Relaxed point defects in CsSbO2 (C2/c)

Each is one defect in a periodic cell, named by the atoms that it adds and removes. Nearby atoms may have rearranged, and its site needn't be the most stable one. Unless it was free, the lattice is the bulk crystal's, which may come from another functional.

Ge in place of one Sb atom (Cs12GeO24Sb11, charge +1), relaxed in r2SCAN+rVV10:
48
Lattice="0 9.6424 0 5.9125 0 -9.4462 -6.1704 4.8212 -9.5705" pbc="T T T"
Ge -0.993 4.909 -17.838
O -1.053 5.495 -16.092
Cs 1.604 3.347 -15.396
Sb 1.58 8.858 -15.413
Sb -2.458 13.755 -15.408
O 0.026 10.06 -15.191
O -2.354 4.63 -13.364
O 1.595 9.239 -13.281
Sb -3.943 5.795 -13.107
Cs 0.146 6.284 -13.127
Sb 0.042 10.443 -13.06
O -1.478 9.198 -12.857
O 2.574 4.437 -12.836
O -3.883 5.243 -10.984
O 4.152 5.215 -10.911
O 0.093 10.037 -10.94
Cs -1.38 3.431 -10.716
Sb 2.583 4.033 -10.706
Cs 2.56 8.16 -10.71
Sb -1.444 8.819 -10.713
O 1.103 5.315 -10.461
O -2.949 10.08 -10.484
O 5.25 0.699 -10.001
O 2.65 4.365 -8.57
O -1.375 9.192 -8.578
O -5.359 13.706 -8.592
Sb -2.872 10.456 -8.351
Cs 1.171 11.037 -8.358
Sb 1.15 5.625 -8.299
Cs 5.171 6.111 -8.27
Cs -2.899 6.22 -8.306
O -0.369 4.387 -8.086
O 3.611 8.924 -8.074
O -4.392 9.219 -8.1
O 1.223 5.222 -6.17
O -2.835 10.122 -6.191
Cs 3.734 3.41 -5.969
Sb -0.307 3.991 -5.954
Cs -0.36 8.258 -5.939
O -1.822 5.237 -5.717
O 2.154 10.092 -5.665
O -0.265 4.352 -3.811
Sb -1.767 5.618 -3.594
Cs 2.22 6.206 -3.552
Cs -1.879 11.104 -3.539
O 0.623 9.47 -3.296
Sb 0.71 8.929 -1.254
Cs 0.698 3.42 -1.113

Ge in place of one Sb atom (Cs24GeO48Sb23, charge -1), relaxed in r2SCAN+rVV10:
96
Lattice="2.1428 -9.6424 9.5291 2.1428 9.6424 9.5291 -13.1542 0 -4.8888" pbc="T T T"
O -12.44 -0.451 -3.958
O -5.793 0.432 -1.496
Cs -11.375 -1.396 -1.339
Sb -7.318 -0.799 -1.262
O -8.839 0.436 -1.029
O -11.301 -5.271 0.834
O -11.29 4.415 0.843
O -7.256 -0.417 0.871
Cs -8.814 -3.437 1.114
Sb -8.786 0.807 1.103
Cs -4.645 1.391 1.12
Ge -0.736 0.737 1.205
O -10.305 -0.433 1.33
O -2.19 -0.456 1.441
O -8.738 0.421 3.24
O -4.732 -4.421 3.274
O -4.705 5.229 3.271
O -0.64 0.401 3.383
Sb -6.262 -5.648 3.508
Cs -6.207 -1.413 3.488
Sb -10.264 -0.809 3.46
Sb -2.156 -0.811 3.503
Cs -2.125 3.293 3.461
Cs -10.274 3.404 3.464
Sb -6.226 3.992 3.495
Cs -10.378 -6.361 3.554
O -7.781 -4.41 3.734
O -7.754 5.221 3.731
O -3.716 0.407 3.779
O -6.204 -5.257 5.638
O -10.224 -0.43 5.597
O -6.183 4.366 5.636
O -2.164 -0.453 5.72
Cs -7.84 -8.249 5.88
Sb -7.72 -4.013 5.861
Sb 0.343 -4.017 5.938
Cs -3.69 -3.375 5.883
Sb -3.673 0.78 5.891
Cs -7.705 1.402 5.862
Cs 0.327 1.402 5.939
Sb -7.707 5.6 5.865
Cs -3.676 6.207 5.893
Sb 0.322 5.626 5.955
O -9.248 -5.232 6.105
O -5.214 -0.441 6.13
O -9.234 4.371 6.09
O -1.202 -5.224 6.159
O -1.19 4.373 6.17
O -7.668 -4.374 8.003
O -7.664 5.22 8
O 0.368 -4.387 8.072
O -3.653 0.425 8.054
O 0.369 5.233 8.087
Sb -9.188 -5.612 8.236
Cs -9.195 -1.421 8.23
Sb -9.195 3.996 8.228
Cs -5.175 -6.241 8.267
Sb -1.162 -5.615 8.293
Cs -1.153 -1.423 8.304
Sb -5.174 -0.807 8.268
Cs -5.174 3.361 8.27
Sb -1.151 3.996 8.304
Cs -1.106 8.254 8.345
O -2.681 -4.375 8.531
O -6.693 0.428 8.479
O -2.681 5.221 8.535
O 1.363 0.422 8.578
O -1.099 -5.239 10.426
O -5.13 -0.438 10.403
O -1.11 4.37 10.443
Sb -6.674 0.779 10.646
Sb -2.626 -4.017 10.672
Cs -6.66 -3.373 10.652
Cs 1.403 -3.415 10.709
Sb 1.402 0.798 10.711
Cs -2.641 1.404 10.67
Sb -2.635 5.602 10.669
Cs 1.405 6.26 10.71
O -8.176 -0.461 10.81
O -4.143 -5.258 10.895
O -0.124 -0.432 10.933
O -4.161 4.371 10.898
O -6.631 0.407 12.756
O 1.442 0.417 12.842
Cs -4.142 -1.412 13.046
Sb -8.198 -0.804 13.035
Sb -0.084 -0.814 13.071
Cs -0.072 3.403 13.071
O 2.436 -4.385 13.349
O -1.609 0.418 13.293
O 2.44 5.234 13.334
O -0.043 -0.441 15.201
Sb -1.559 0.803 15.43
Cs 2.483 1.401 15.48
O -3.091 -0.419 15.662
O 3.447 0.409 18.024
